Relaxed crystal structures

Ba2La4CuPtO10 (Cmmm), relaxed in HSE06:
{"group": "Cmmm", "cell": {"a": 9.659, "b": 9.751, "c": 5.892}, "sites": [["Ba", "4e", 0.25, 0.25, 0], ["La", "4h", 0.1728, 0, 0.5], ["La", "4j", 0, 0.3225, 0.5], ["Cu", "2a", 0, 0, 0], ["Pt", "2b", 0.5, 0, 0], ["O", "4f", 0.25, 0.25, 0.5], ["O", "8n", 0, 0.1372, 0.24], ["O", "8o", 0.3565, 0, 0.2444]]}

BaCrTeO6 (C2), relaxed in HSE06:
{"group": "C2", "cell": {"a": 5.195, "b": 8.792, "c": 5.78, "beta": 91.22}, "sites": [["Ba", "2a", 0, 0, 0], ["Cr", "2b", 0, 0.6723, 0.5], ["Te", "2b", 0, 0.3308, 0.5], ["O", "4c", 0.1093, 0.4982, 0.6868], ["O", "4c", 0.1941, 0.1918, 0.6875], ["O", "4c", 0.1955, 0.7983, 0.687]]}

Ba2Cu(AsO4)2 (C2/m), relaxed in HSE06:
{"group": "C2/m", "cell": {"a": 12.415, "b": 5.325, "c": 7.145, "beta": 107.04}, "sites": [["Ba", "4i", 0.3283, 0, 0.2832], ["Cu", "2a", 0, 0, 0], ["As", "4i", 0.3657, 0, 0.7967], ["O", "4i", 0.2328, 0, 0.6486], ["O", "4i", 0.4551, 0, 0.6634], ["O", "8j", 0.1212, 0.2454, 0.0538]]}

Ba4Mn3O10 (Cmce), relaxed in HSE06:
{"group": "Cmce", "cell": {"a": 5.672, "b": 13.081, "c": 12.759}, "sites": [["Ba", "8f", 0, 0.0385, 0.3585], ["Ba", "8f", 0, 0.2449, 0.1109], ["Mn", "4a", 0, 0, 0], ["Mn", "8f", 0, 0.1235, 0.8472], ["O", "8e", 0.25, 0.3835, 0.25], ["O", "8f", 0, 0.0336, 0.1439], ["O", "8f", 0, 0.2398, 0.3533], ["O", "16g", 0.2183, 0.1022, 0.9613]]}

BaMnO3 (P63/mmc), relaxed in HSE06:
{"group": "P6_3/mmc", "cell": {"a": 5.711, "c": 4.824}, "sites": [["Ba", "2d", "1/3", "2/3", 0.75], ["Mn", "2a", 0, 0, 0], ["O", "6h", 0.147, 0.294, 0.25]]}

Tl2BaCr2O8 (R-3m), relaxed in HSE06:
{"group": "R-3m", "cell": {"a": 5.829, "c": 22.515}, "sites": [["Tl", "6c", 0, 0, 0.2037], ["Ba", "3a", 0, 0, 0], ["Cr", "6c", 0, 0, 0.4005], ["O", "6c", 0, 0, 0.3286], ["O", "18h", 0.1526, 0.8474, 0.5757]]}

BaMnO3 (R-3m), relaxed in HSE06:
{"group": "R-3m", "cell": {"a": 5.657, "c": 20.88}, "sites": [["Ba", "3a", 0, 0, 0], ["Ba", "6c", 0, 0, 0.2198], ["Mn", "3b", 0, 0, 0.5], ["Mn", "6c", 0, 0, 0.3814], ["O", "9e", 0.5, 0, 0], ["O", "18h", 0.1875, 0.8125, 0.1081]]}
